Relaxed surfaces of NS (P21/c)

Miller indices refer to the conventional cell with roughly a = 4.5 Å, b = 3.8 Å, c = 8.5 Å, beta = 106.4°. A slab's termination, or an adsorbate's site, needn't be the most stable one. Unless it was free, the lattice is the bulk crystal's, which may come from another functional.

A (011) slab (16 N and 16 S atoms), relaxed in r2SCAN+rVV10:
32
Lattice="4.4041 0 0 2.0777 8.804 0 0 0 25.2757" pbc="T T F"
S 3.763 0.325 6.751
N 0.969 0.43 7.096
S 3.876 6.175 7.438
N 4.194 4.566 7.483
N 2.257 5.844 7.515
S 2.575 4.229 7.559
N 3.437 1.299 8.032
S 0.651 1.403 8.382
S 5.828 7.429 10.146
N 3.037 7.534 10.495
N 4.2 2.979 10.87
S 3.892 4.595 10.885
S 2.585 2.65 11.014
N 2.276 4.266 11.029
N 5.514 8.487 11.365
S 2.724 8.593 11.715
S 1.431 5.877 13.561
N 3.046 5.982 13.911
N 4.205 1.4 14.246
S 3.896 3.015 14.262
S 2.59 1.07 14.391
N 2.282 2.686 14.406
N 5.523 6.936 14.781
S 2.732 7.041 15.13
S 1.427 4.262 16.894
N 3.045 4.367 17.244
S 3.906 1.437 17.716
N 2.287 1.1 17.793
S 4.683 8.295 17.837
N 6.303 8.625 17.76
N 5.512 5.236 18.179
S 2.719 5.341 18.525

A (010) slab (12 N and 12 S atoms), relaxed in r2SCAN+rVV10:
24
Lattice="4.4041 0 0 2.0777 7.9809 0 0 0 23.8223" pbc="T T F"
S 3.871 4.807 6.765
N 2.257 4.537 6.977
N 4.2 3.36 7.458
S 2.578 3.081 7.676
S 5.845 7.177 8.583
N 3.056 7.416 8.855
N 3.451 0.632 9.325
S 0.661 0.868 9.597
S 3.895 4.857 10.5
N 2.281 4.617 10.769
N 4.206 3.386 11.167
S 2.591 3.145 11.436
S 5.832 7.136 12.386
N 3.043 7.376 12.655
N 3.444 0.626 13.053
S 0.654 0.866 13.322
S 3.902 4.859 14.225
N 2.288 4.622 14.497
N 4.219 3.426 14.967
S 2.604 3.187 15.239
S 5.819 7.072 16.146
N 3.037 7.351 16.364
N 3.42 0.547 16.845
S 0.63 0.816 17.057

A (012) slab (20 N and 20 S atoms), relaxed in r2SCAN+rVV10 with the first 15 atoms held:
40
Lattice="4.4041 0 0 2.0777 10.9068 0 0 0 27.0468" pbc="T T F"
N 3.442 1.59 11.723
S 0.651 1.578 12.087
N 4.203 4.871 12.24
S 2.589 4.509 12.278
N 2.279 6.036 12.805
S 3.892 6.398 12.767
S 5.83 9.329 12.957
N 3.04 9.317 13.321
N 5.52 9.963 14.443
S 2.729 9.951 14.807
S 2.589 1.975 14.997
N 4.203 2.337 14.96
N 2.279 3.502 15.525
S 3.892 3.865 15.487
S 1.426 6.796 15.677
S 2.62 9.616 6.767
N 4.233 9.967 6.805
N 0.206 0.242 7.254
S 1.828 0.593 7.29
S 3.767 3.615 7.517
N 0.974 3.606 7.88
N 3.44 4.147 9.036
S 5.057 4.136 9.402
S 2.567 7.061 9.504
N 4.186 7.405 9.53
N 2.253 8.592 10.025
S 3.873 8.93 10.045
S 3.753 0.958 10.237
N 0.963 0.947 10.6
N 3.043 6.787 16.051
N 5.517 7.447 17.155
S 2.721 7.439 17.521
S 4.669 10.362 17.772
N 6.29 10.695 17.803
N 2.277 0.999 18.232
S 3.896 1.337 18.266
S 1.423 4.234 18.354
N 3.043 4.26 18.705
N 1.097 4.725 19.883
S 2.709 4.755 20.238

A (001) slab (12 N and 12 S atoms), relaxed in r2SCAN+rVV10:
24
Lattice="4.4041 0 0 0 3.717 0 0 0 35.2681" pbc="T T F"
S 3.771 2.279 6.745
N 0.979 2.051 7.021
N 3.439 1.641 8.224
S 0.656 1.41 8.495
S 2.599 3.263 10.782
N 4.213 3.533 11.024
N 2.287 0.198 12.26
S 3.902 0.468 12.502
S 1.43 2.329 14.781
N 3.044 2.057 15.021
N 1.12 1.673 16.258
S 2.734 1.401 16.498
S 0.258 3.26 18.77
N 1.873 3.531 19.01
N 4.352 0.199 20.247
S 1.563 0.47 20.487
S 3.494 2.326 22.766
N 0.705 2.056 23.008
N 3.183 1.674 24.244
S 0.393 1.405 24.486
S 2.336 3.268 26.774
N 3.957 3.499 27.044
N 2.013 0.193 28.247
S 3.625 0.42 28.523
